Relaxed structures from a DFT study of Ti7P4 (C2/m)

They can include metastable forms and reference structures, such as a clean host or a free molecule. Learned potentials proposed many of the starting structures, and made any amorphous part.

A crystal (Ti7P4), relaxed in rev-vdW-DF2:
{"group": "C2/m", "cell": {"a": 14.603, "b": 3.386, "c": 13.567, "beta": 104.71}, "sites": [["P", "4i", 0.0615, 0, 0.3493], ["P", "4i", 0.1277, 0.5, 0.8962], ["P", "4i", 0.1301, 0.5, 0.158], ["P", "4i", 0.1779, 0, 0.6092], ["Ti", "2b", 0, 0.5, 0], ["Ti", "2c", 0, 0, 0.5], ["Ti", "4i", 0.0032, 0, 0.1625], ["Ti", "4i", 0.0706, 0.5, 0.6704], ["Ti", "4i", 0.1607, 0.5, 0.4677], ["Ti", "4i", 0.179, 0, 0.0419], ["Ti", "4i", 0.1965, 0, 0.8072], ["Ti", "4i", 0.2059, 0, 0.2945]]}
